Relaxed structures from a DFT study of these cases:
- an O vacancy with 2 La in place of Zr and Hf beside it near the interface of orthorhombic Hf0.5Zr0.5O2(100) on amorphous SiO2
- an O vacancy near the interface of orthorhombic Hf0.5Zr0.5O2(100) on amorphous SiO2

They can include metastable forms and reference structures, such as a clean host or a free molecule. Learned potentials proposed many of the starting structures, and made any amorphous part.

A periodic cell (Hf24La2O173Si37Zr24, charge -2), relaxed in r2SCAN:
260
Lattice="11.3069 0 0 0.0483 11.343 0 0 0 25.8547" pbc="T T T"
O 9.681 7.978 0.01
O 11.201 10.245 0.013
O 6.733 1.044 0.138
O 9.313 1.849 0.249
O 2.868 6.003 0.163
O 4.942 7.64 0.229
O 7.261 8.833 0.246
O 0.344 6.772 0.303
O 4.886 4.11 0.369
O 2.448 10.92 0.378
Zr 9.115 4.101 0.941
Zr 2.417 1.828 0.962
Hf 1.095 4.971 0.978
Hf 3.561 9.323 1.123
Zr 11.303 8.592 1.194
Hf 5.906 2.767 1.341
Zr 4.648 5.824 1.298
Zr 6.849 10.687 1.288
Hf 10.47 0.593 1.432
Hf 8.227 7.387 1.403
O 8.812 10.719 1.714
O 4.258 1.576 1.755
O 10.919 3.65 1.802
O 6.6 6.18 1.838
O 1.867 8.421 1.87
O 0.952 1.063 2.445
O 7.693 3.297 2.403
O 2.024 3.392 2.418
O 5.335 10.06 2.414
O 3.194 5.559 2.64
O 8.899 5.591 2.558
O 9.92 7.906 2.557
O 6.488 1.006 2.716
O 4.167 7.891 2.655
O 11.043 10.22 2.674
O 0.694 6.089 2.901
O 5.291 4.021 2.963
O 7.496 8.657 2.953
O 3.027 10.681 2.99
O 9.79 1.596 3.082
Zr 4.622 0.491 3.634
Zr 0.263 2.83 3.622
Zr 7.074 5.098 3.647
Zr 2.435 7.31 3.636
Zr 9.29 9.67 3.741
Hf 7.957 1.793 4.015
Hf 3.432 4.058 4.012
Hf 10.306 6.283 4.014
Hf 5.663 8.57 3.975
Hf 1.273 10.854 3.983
O 3.492 1.963 4.412
O 5.831 6.506 4.436
O 10.325 4.217 4.474
O 1.244 8.771 4.468
O 8.095 11.077 4.492
O 0.513 1.254 5.013
O 7.303 3.536 5.036
O 5.073 10.317 5.031
O 2.759 5.789 5.097
O 9.576 8.074 5.056
O 1.682 3.531 5.189
O 8.48 5.813 5.202
O 3.946 8.058 5.233
O 6.18 1.274 5.28
O 10.742 10.352 5.265
O 9.172 1.979 5.726
O 4.699 4.221 5.67
O 0.202 6.504 5.671
O 6.963 8.78 5.663
O 2.502 11.054 5.678
Zr 2.305 1.775 6.281
Zr 9.116 4.068 6.307
Zr 4.594 6.324 6.277
Zr 0.086 8.606 6.297
Zr 6.873 10.874 6.301
Hf 10.359 0.595 6.629
Hf 5.879 2.857 6.646
Hf 1.368 5.118 6.647
Hf 8.134 7.414 6.625
Hf 3.668 9.657 6.628
O 4.152 1.718 7.136
O 10.959 3.941 7.103
O 6.447 6.192 7.086
O 1.956 8.518 7.084
O 8.701 10.755 7.13
O 0.841 1.087 7.589
O 3.171 5.607 7.641
O 9.912 7.939 7.641
O 7.654 3.403 7.699
O 5.429 10.206 7.67
O 8.805 5.68 7.835
O 4.341 7.928 7.811
O 11.047 10.182 7.85
O 6.554 1.141 7.89
O 1.98 3.357 7.86
O 0.759 6.26 8.281
O 7.514 8.49 8.343
O 3.062 10.761 8.348
O 9.762 1.701 8.364
O 5.273 3.932 8.382
Zr 4.787 0.599 8.94
Zr 0.182 2.847 8.938
Zr 6.985 5.217 8.924
Zr 2.551 7.415 8.865
Zr 9.243 9.701 8.958
Hf 10.25 6.431 9.221
Hf 1.214 10.796 9.194
Hf 7.941 1.917 9.33
Hf 3.431 3.963 9.265
Hf 5.703 8.637 9.346
O 10.292 4.311 9.728
O 1.311 8.753 9.667
O 3.459 1.864 9.833
O 5.822 6.557 9.796
O 8.169 11.242 9.85
O 0.55 1.214 10.126
O 2.704 5.744 10.146
O 9.573 8.127 10.244
O 5.12 10.449 10.296
O 7.342 3.714 10.416
O 8.435 5.955 10.437
O 3.944 8.066 10.41
O 10.675 10.393 10.422
O 6.162 1.497 10.519
O 1.611 3.466 10.543
O 4.515 4.086 10.988
O 11.319 6.414 10.975
O 6.982 8.973 11.005
O 9.225 2.191 11.056
O 2.139 10.897 11.103
Zr 2.243 1.543 11.474
Zr 9.149 4.265 11.482
Zr 4.223 6.232 11.547
Zr 6.798 11.103 11.636
Hf 10.139 0.473 11.712
Hf 1.379 5.203 11.806
Hf 8.164 7.535 11.824
La 0.387 8.573 11.823
Hf 6.003 3.309 12.118
O 6.104 5.537 12.362
O 2.46 7.397 12.421
La 3.678 9.579 12.359
O 10.932 3.988 12.506
O 8.481 11.244 12.515
O 0.41 1.519 12.649
O 3.627 0.935 12.902
O 9.511 8.472 12.925
O 6.212 1.491 13.045
O 8.85 5.846 13.003
O 2.006 3.333 13.206
O 7.87 3.651 13.299
O 10.783 10.62 13.278
Si 0.406 2.927 13.406
O 6.885 7.802 13.381
O 5.535 10.558 13.369
O 4.643 3.456 13.625
O 4.455 6.921 13.646
O 1.031 5.862 13.658
Si 6.025 6.51 13.71
Si 4.991 0.726 13.791
Si 2.557 6.446 13.982
O 2.153 9.879 13.998
Si 10.029 9.467 14.093
Si 8.167 4.987 14.218
Si 3.233 3.74 14.308
O 6.77 5.612 14.84
O 11.284 8.648 14.766
O 11.186 2.817 14.881
O 3.094 5.18 14.959
Si 1.559 8.945 15.139
O 2.375 7.57 15.175
O 8.915 9.684 15.245
O 4.84 0.968 15.408
O 2.882 2.64 15.483
O 9.123 4.984 15.529
O 0.29 0.402 16.016
Si 11.085 1.911 16.193
Si 4.112 2.086 16.354
O 9.509 1.816 16.541
O 5.057 3.392 16.623
O 9.507 7.45 16.576
Si 9.082 9.012 16.712
O 1.526 9.559 16.668
Si 9.537 5.857 16.836
Si 0.404 10.595 17.166
O 0.57 2.72 17.349
O 10.935 5.203 17.336
O 7.508 3.211 17.398
O 10.274 9.852 17.441
O 7.661 9.15 17.509
O 3.67 1.57 17.848
Si 6.051 3.718 17.84
Si 8.728 2.29 17.862
O 8.614 5.634 18.134
Si 11.155 3.864 18.23
O 6.093 5.273 18.314
O 0.707 0.06 18.531
O 8.181 0.975 18.616
O 9.769 3.166 18.759
Si 7.015 8.945 18.989
O 5.6 2.796 19.096
Si 7.386 5.888 19.113
O 5.396 9.004 19.215
Si 4.258 1.926 19.332
O 0.771 4.231 19.48
O 7.386 7.454 19.472
O 1.255 6.874 19.719
O 7.655 10.087 19.94
Si 8.42 0.135 19.969
O 0.542 9.373 20.01
Si 0.264 10.949 20.001
O 4.666 0.562 20.083
O 10.01 11.177 20.206
O 3.329 2.732 20.41
Si 1.206 5.423 20.444
O 7.549 5.095 20.511
O 3.034 8.721 20.465
Si 1.495 8.231 20.577
Si 4.636 8.785 20.648
O 2.689 5.172 21.002
O 0.96 0.429 21.153
O 7.962 1.063 21.183
O 5.128 4.412 21.251
O 5.161 7.449 21.39
Si 3.615 3.953 21.473
Si 4.669 0.197 21.669
O 0.199 5.507 21.711
O 5.037 9.968 21.681
Si 6.623 4.668 21.765
O 0.971 7.976 22.091
O 3.251 0.458 22.332
Si 7.226 1.709 22.431
O 7.222 3.312 22.377
O 5.735 1.092 22.489
Si 1.683 0.673 22.565
O 6.532 5.831 22.887
Si 0.431 6.639 22.855
Si 5.456 7.045 22.935
O 1.395 2.159 23.138
O 3.404 3.673 23.056
O 4.091 6.664 23.683
O 10.373 6.766 23.691
O 1.248 10.929 23.669
O 8.075 1.354 23.764
O 6.137 8.276 23.752
O 1.621 6.258 23.852
Si 2.513 2.85 24.145
Si 2.827 6.965 24.694
O 3.301 1.709 24.947
O 2.667 8.495 25.166
Si 7.93 1.876 25.271
Si 10.185 6.432 25.285
Si 5.863 8.689 25.278
Si 1.15 11.09 25.263
O 1.879 3.583 25.489
O 10.69 4.79 25.521
O 7.446 3.383 25.61
O 5.197 10.112 25.663
O 0.591 1.215 25.769
O 8.636 5.884 25.807

A periodic cell (Hf24La2O173Si37Zr24), relaxed in r2SCAN:
260
Lattice="11.3069 0 0 0.0483 11.343 0 0 0 25.8547" pbc="T T T"
O 9.669 7.984 0.005
O 11.188 10.264 0.011
O 6.729 1.051 0.139
O 2.851 6.01 0.175
O 4.922 7.656 0.234
O 9.304 1.856 0.26
O 0.321 6.765 0.318
O 7.246 8.832 0.259
O 4.87 4.105 0.392
O 2.439 10.924 0.377
Zr 2.423 1.832 0.949
Zr 9.109 4.099 0.934
Hf 1.078 4.96 0.949
Hf 3.547 9.317 1.101
Zr 11.297 8.602 1.172
Hf 5.909 2.765 1.345
Zr 4.641 5.833 1.284
Zr 6.841 10.693 1.276
Hf 10.469 0.598 1.424
Hf 8.226 7.39 1.401
O 8.807 10.716 1.726
O 4.259 1.571 1.765
O 10.914 3.655 1.81
O 6.59 6.183 1.848
O 1.854 8.427 1.888
O 7.696 3.301 2.412
O 2.03 3.399 2.43
O 5.34 10.067 2.42
O 0.949 1.07 2.451
O 8.898 5.594 2.569
O 9.925 7.909 2.551
O 6.494 1.01 2.727
O 3.226 5.567 2.665
O 4.161 7.906 2.664
O 11.046 10.222 2.675
O 0.708 6.087 2.924
O 5.3 3.998 2.995
O 7.499 8.646 2.976
O 3.025 10.69 3.006
O 9.793 1.596 3.096
Zr 4.62 0.491 3.621
Zr 0.272 2.831 3.609
Zr 7.068 5.097 3.639
Zr 2.428 7.307 3.621
Zr 9.285 9.675 3.719
Hf 7.961 1.795 4.008
Hf 3.438 4.056 4.011
Hf 10.31 6.285 4.001
Hf 5.657 8.572 3.966
Hf 1.27 10.859 3.974
O 3.495 1.959 4.438
O 10.33 4.218 4.488
O 5.827 6.508 4.458
O 1.249 8.772 4.491
O 8.095 11.078 4.506
O 0.519 1.256 5.024
O 7.311 3.536 5.049
O 5.072 10.319 5.039
O 2.762 5.79 5.117
O 9.581 8.075 5.052
O 1.686 3.533 5.209
O 8.477 5.816 5.206
O 6.186 1.276 5.306
O 3.949 8.062 5.256
O 10.736 10.355 5.269
O 9.177 1.98 5.745
O 4.698 4.224 5.703
O 0.192 6.498 5.703
O 6.962 8.786 5.681
O 2.489 11.051 5.703
Zr 2.313 1.774 6.275
Zr 9.13 4.064 6.28
Zr 4.592 6.323 6.269
Zr 0.089 8.608 6.275
Zr 6.881 10.871 6.289
Hf 10.371 0.594 6.613
Hf 5.883 2.854 6.644
Hf 1.373 5.111 6.641
Hf 8.138 7.414 6.591
Hf 3.665 9.658 6.617
O 10.972 3.928 7.122
O 6.45 6.197 7.1
O 1.951 8.518 7.113
O 8.706 10.768 7.143
O 4.153 1.719 7.168
O 0.843 1.093 7.605
O 9.905 7.94 7.634
O 7.659 3.406 7.709
O 3.171 5.609 7.671
O 5.426 10.208 7.676
O 8.818 5.672 7.82
O 4.32 7.942 7.847
O 6.546 1.143 7.927
O 2.011 3.356 7.891
O 11.059 10.178 7.859
O 0.771 6.246 8.332
O 9.778 1.687 8.399
O 5.283 3.924 8.427
O 7.514 8.502 8.359
O 3.069 10.789 8.376
Zr 4.778 0.605 8.937
Zr 0.2 2.844 8.926
Zr 6.999 5.201 8.884
Zr 2.532 7.401 8.856
Zr 9.255 9.707 8.943
Hf 10.221 6.446 9.18
Hf 1.217 10.806 9.185
Hf 7.961 1.883 9.316
Hf 3.44 3.987 9.284
Hf 5.714 8.679 9.298
O 5.759 6.568 9.733
O 1.32 8.752 9.694
O 10.341 4.323 9.754
O 3.544 1.917 9.933
O 8.126 11.195 9.852
O 0.599 1.223 10.153
O 2.756 5.743 10.217
O 9.579 8.128 10.221
O 5.139 10.458 10.302
O 7.354 3.697 10.396
O 8.445 5.94 10.379
O 10.683 10.417 10.446
O 1.64 3.488 10.543
O 3.921 8.069 10.483
O 6.196 1.493 10.601
O 11.272 6.434 11.036
O 9.199 2.161 11.088
O 4.598 4.241 11.087
O 6.91 8.901 11.054
O 2.147 10.866 11.131
Zr 4.491 6.311 11.432
Zr 2.275 1.494 11.501
Zr 9.132 4.261 11.458
Hf 1.226 5.18 11.717
Zr 6.848 11.033 11.66
Hf 10.189 0.495 11.756
Hf 8.196 7.512 11.817
La 0.43 8.687 11.828
Hf 6.078 3.12 12.052
O 6.418 6.06 12.193
O 10.949 3.879 12.403
La 3.779 9.558 12.382
O 8.535 11.192 12.518
O 2.538 6.624 12.569
O 0.485 1.497 12.705
O 9.612 8.507 12.817
O 3.658 0.85 12.963
O 8.937 5.801 12.988
O 6.27 1.396 13.097
O 2.082 3.327 13.16
O 7.744 3.71 13.222
O 10.826 10.619 13.318
Si 0.458 2.938 13.413
O 4.686 7.351 13.374
O 5.572 10.492 13.428
O 4.715 3.375 13.555
O 7.273 8.014 13.594
Si 6.191 6.872 13.656
O 0.792 5.553 13.77
O 2.049 9.464 13.816
Si 5.035 0.66 13.851
Si 9.977 9.47 14.07
Si 8.082 5.039 14.171
Si 2.174 6.238 14.189
Si 3.327 3.616 14.27
O 3.232 5.146 14.731
O 6.671 5.712 14.697
O 11.164 8.583 14.796
O 11.209 2.852 14.872
Si 1.425 8.822 15.144
O 8.877 9.718 15.217
O 2.136 7.376 15.312
O 4.865 0.938 15.453
O 2.917 2.606 15.47
O 8.974 4.985 15.52
O 0.281 0.431 15.996
Si 11.071 1.938 16.188
Si 4.131 2.06 16.398
O 9.492 1.85 16.509
O 9.418 7.448 16.541
O 5.036 3.397 16.625
O 1.524 9.594 16.568
Si 9.042 9.025 16.684
Si 9.456 5.857 16.814
Si 0.39 10.608 17.132
O 0.56 2.742 17.339
O 10.876 5.194 17.25
O 7.481 3.221 17.38
O 10.278 9.836 17.385
O 7.639 9.192 17.5
Si 8.706 2.304 17.843
Si 6.036 3.733 17.849
O 3.659 1.558 17.87
O 8.593 5.633 18.148
Si 11.121 3.893 18.202
O 6.073 5.289 18.309
O 0.734 0.028 18.503
O 8.158 0.988 18.59
O 9.749 3.178 18.737
Si 7.005 8.974 18.988
O 5.582 2.807 19.095
Si 7.361 5.908 19.121
O 5.387 9.034 19.222
Si 4.251 1.928 19.359
O 0.74 4.289 19.435
O 7.373 7.477 19.454
O 1.254 6.903 19.716
O 7.664 10.106 19.937
Si 8.416 0.162 19.952
O 0.507 9.379 20.033
Si 0.266 10.96 19.985
O 4.675 0.571 20.103
O 10.018 11.236 20.151
O 3.307 2.734 20.416
Si 1.189 5.449 20.431
O 7.521 5.117 20.517
O 3.019 8.76 20.462
Si 1.487 8.253 20.588
Si 4.623 8.804 20.652
O 2.667 5.176 20.99
O 0.973 0.438 21.133
O 7.964 1.089 21.169
O 5.109 4.414 21.247
O 5.135 7.457 21.388
Si 3.596 3.963 21.471
Si 4.674 0.202 21.69
O 0.184 5.522 21.698
O 5.033 9.972 21.7
Si 6.602 4.676 21.771
O 0.985 7.978 22.106
O 3.254 0.474 22.346
Si 7.23 1.722 22.426
O 7.21 3.325 22.382
O 5.746 1.091 22.507
Si 1.682 0.678 22.552
O 6.499 5.834 22.896
Si 0.419 6.642 22.851
Si 5.433 7.055 22.932
O 1.386 2.159 23.138
O 3.389 3.691 23.057
O 4.067 6.685 23.69
O 10.36 6.769 23.689
O 1.24 10.936 23.662
O 8.084 1.369 23.761
O 6.125 8.278 23.754
O 1.593 6.247 23.869
Si 2.504 2.855 24.133
Si 2.8 6.965 24.694
O 3.297 1.721 24.949
O 2.629 8.493 25.186
Si 7.927 1.883 25.264
Si 10.17 6.434 25.278
Si 5.855 8.694 25.274
Si 1.143 11.101 25.252
O 1.87 3.584 25.486
O 10.676 4.785 25.513
O 7.438 3.387 25.621
O 5.189 10.118 25.665
O 0.59 1.225 25.775
O 8.627 5.887 25.817

A periodic cell (Hf24La2O173Si37Zr24), relaxed in HSE06:
260
Lattice="11.3069 0 0 0.0483 11.343 0 0 0 25.8547" pbc="T T T"
O 9.678 7.969 0.022
O 11.209 10.237 0.034
O 6.744 1.044 0.164
O 2.866 5.995 0.172
O 4.941 7.645 0.246
O 9.313 1.859 0.269
O 0.333 6.763 0.323
O 7.257 8.834 0.266
O 4.9 4.121 0.4
O 2.449 10.92 0.382
Zr 9.114 4.098 0.948
Zr 2.414 1.815 0.954
Hf 1.086 4.957 0.962
Hf 3.554 9.305 1.102
Zr 11.297 8.58 1.193
Zr 4.646 5.828 1.293
Zr 6.841 10.683 1.288
Hf 10.466 0.582 1.429
Hf 5.912 2.765 1.355
Hf 8.224 7.381 1.408
O 8.798 10.722 1.742
O 4.245 1.593 1.779
O 10.909 3.679 1.836
O 6.586 6.188 1.871
O 1.853 8.439 1.898
O 7.692 3.304 2.42
O 2.017 3.386 2.436
O 5.337 10.068 2.424
O 0.939 1.066 2.451
O 8.887 5.591 2.58
O 9.915 7.908 2.559
O 6.481 1.006 2.734
O 3.216 5.564 2.656
O 4.152 7.904 2.67
O 11.033 10.211 2.683
O 0.71 6.115 2.926
O 5.301 4.018 2.994
O 7.499 8.662 2.971
O 3.028 10.71 3.01
O 9.798 1.604 3.092
Zr 4.61 0.487 3.618
Zr 0.262 2.821 3.61
Zr 7.063 5.094 3.645
Zr 2.424 7.301 3.618
Zr 9.277 9.668 3.723
Hf 7.96 1.789 4.011
Hf 3.435 4.052 4.008
Hf 10.307 6.28 4.007
Hf 5.656 8.57 3.969
Hf 1.267 10.851 3.975
O 3.516 1.962 4.453
O 10.349 4.222 4.502
O 5.842 6.512 4.469
O 1.266 8.771 4.5
O 8.112 11.079 4.516
O 0.524 1.252 5.017
O 7.315 3.536 5.045
O 5.074 10.323 5.034
O 2.765 5.789 5.106
O 9.582 8.073 5.051
O 1.69 3.523 5.208
O 8.483 5.806 5.208
O 6.203 1.269 5.315
O 3.959 8.054 5.259
O 10.74 10.345 5.269
O 9.189 1.994 5.736
O 4.705 4.238 5.693
O 0.199 6.512 5.696
O 6.973 8.801 5.671
O 2.495 11.063 5.697
Zr 2.311 1.769 6.268
Zr 9.128 4.059 6.276
Zr 4.59 6.317 6.264
Zr 0.088 8.603 6.27
Zr 6.879 10.865 6.284
Hf 10.366 0.592 6.607
Hf 5.876 2.853 6.64
Hf 1.368 5.11 6.633
Hf 8.134 7.412 6.588
Hf 3.659 9.655 6.612
O 10.96 3.948 7.13
O 6.441 6.213 7.103
O 1.94 8.534 7.116
O 4.141 1.74 7.176
O 8.696 10.786 7.15
O 0.836 1.101 7.59
O 9.903 7.942 7.626
O 7.652 3.41 7.696
O 3.164 5.616 7.653
O 5.419 10.213 7.663
O 8.805 5.674 7.816
O 4.303 7.946 7.845
O 6.527 1.145 7.927
O 1.997 3.362 7.886
O 11.047 10.18 7.851
O 0.773 6.261 8.316
O 7.518 8.523 8.342
O 9.781 1.707 8.386
O 5.285 3.943 8.411
O 3.071 10.807 8.36
Zr 2.523 7.398 8.846
Zr 4.764 0.603 8.924
Zr 0.195 2.844 8.912
Zr 6.992 5.201 8.873
Zr 9.252 9.704 8.929
Hf 10.221 6.44 9.174
Hf 1.215 10.805 9.173
Hf 7.956 1.88 9.303
Hf 3.44 3.982 9.274
Hf 5.714 8.677 9.284
O 5.772 6.576 9.719
O 1.342 8.76 9.692
O 10.363 4.329 9.767
O 3.554 1.917 9.941
O 8.153 11.202 9.855
O 0.602 1.228 10.129
O 2.76 5.742 10.193
O 9.572 8.127 10.204
O 5.14 10.462 10.283
O 7.352 3.697 10.378
O 8.451 5.929 10.367
O 10.686 10.414 10.428
O 1.647 3.479 10.536
O 3.924 8.062 10.477
O 6.206 1.486 10.587
O 11.299 6.457 11.014
O 6.918 8.92 11.028
O 9.193 2.17 11.071
O 4.61 4.255 11.06
O 2.146 10.883 11.108
Zr 9.119 4.255 11.444
Zr 4.488 6.314 11.413
Zr 2.255 1.498 11.483
Zr 6.843 11.033 11.641
Hf 10.158 0.489 11.735
Hf 1.216 5.165 11.703
Hf 8.183 7.512 11.796
La 0.4 8.693 11.802
Hf 6.061 3.113 12.029
O 6.41 6.092 12.168
La 3.765 9.573 12.342
O 10.93 3.878 12.398
O 8.512 11.208 12.515
O 2.577 6.522 12.566
O 0.457 1.495 12.674
O 9.599 8.5 12.803
O 3.634 0.839 12.946
O 8.919 5.797 12.962
O 6.246 1.395 13.077
O 2.053 3.307 13.163
O 7.716 3.723 13.193
O 4.678 7.376 13.335
O 10.805 10.607 13.294
Si 0.43 2.925 13.402
O 5.554 10.494 13.382
O 4.677 3.366 13.52
Si 6.177 6.898 13.629
O 7.265 8.029 13.571
O 0.778 5.549 13.749
O 2.022 9.401 13.747
Si 5.014 0.654 13.823
Si 8.053 5.052 14.142
Si 9.967 9.46 14.055
Si 2.168 6.198 14.183
Si 3.305 3.587 14.267
O 6.646 5.73 14.662
O 3.196 5.103 14.765
O 11.151 8.574 14.78
O 11.174 2.818 14.856
Si 1.415 8.798 15.101
O 8.878 9.709 15.212
O 2.129 7.357 15.283
O 4.857 0.91 15.429
O 2.913 2.566 15.459
O 8.935 4.995 15.495
O 0.272 0.426 16.001
Si 11.048 1.925 16.186
Si 4.129 2.026 16.383
O 9.475 1.824 16.522
O 9.407 7.439 16.534
O 1.537 9.594 16.509
O 5.032 3.362 16.606
Si 9.05 9.017 16.676
Si 9.429 5.849 16.794
Si 0.407 10.587 17.114
O 10.843 5.181 17.23
O 0.533 2.743 17.328
O 7.464 3.195 17.381
O 10.3 9.81 17.367
O 7.655 9.193 17.503
Si 6.019 3.713 17.834
O 3.662 1.528 17.857
Si 8.69 2.287 17.851
O 8.567 5.621 18.125
Si 11.093 3.891 18.191
O 6.053 5.27 18.283
O 0.813 11.328 18.493
O 8.146 0.986 18.621
O 9.73 3.174 18.731
Si 7.012 8.966 18.985
O 5.556 2.802 19.084
Si 7.336 5.893 19.098
O 5.396 9.037 19.229
Si 4.237 1.912 19.347
O 0.704 4.292 19.426
O 7.354 7.459 19.43
O 1.252 6.885 19.717
O 7.684 10.082 19.94
Si 8.432 0.14 19.964
O 0.515 9.356 20.028
Si 0.283 10.934 19.974
O 4.663 0.565 20.103
O 10.037 11.222 20.119
O 3.293 2.715 20.403
Si 1.177 5.434 20.429
O 7.487 5.105 20.494
O 3.025 8.729 20.457
Si 1.492 8.232 20.586
Si 4.626 8.797 20.653
O 2.656 5.144 20.971
O 0.977 0.4 21.139
O 8.002 1.039 21.208
O 5.093 4.38 21.272
O 5.146 7.46 21.398
Si 3.575 3.934 21.467
Si 4.667 0.199 21.688
O 0.189 5.513 21.709
O 5.013 9.969 21.7
Si 6.591 4.656 21.76
O 0.981 7.967 22.101
O 3.253 0.48 22.353
Si 7.24 1.705 22.429
O 7.221 3.306 22.351
O 5.755 1.079 22.491
Si 1.677 0.652 22.561
O 6.502 5.818 22.882
Si 0.426 6.636 22.857
Si 5.446 7.045 22.935
O 3.342 3.664 23.048
O 1.361 2.124 23.154
O 4.084 6.679 23.697
O 10.372 6.755 23.703
O 1.25 10.909 23.674
O 8.074 1.373 23.778
O 6.142 8.26 23.766
O 1.607 6.259 23.868
Si 2.476 2.833 24.14
Si 2.819 6.956 24.7
O 3.281 1.716 24.962
O 2.659 8.48 25.198
Si 7.932 1.88 25.282
Si 10.18 6.426 25.292
Si 5.868 8.682 25.282
Si 1.15 11.081 25.263
O 1.856 3.563 25.499
O 10.678 4.784 25.538
O 7.448 3.381 25.643
O 5.205 10.104 25.677
O 0.589 1.199 25.783
O 8.639 5.877 25.836
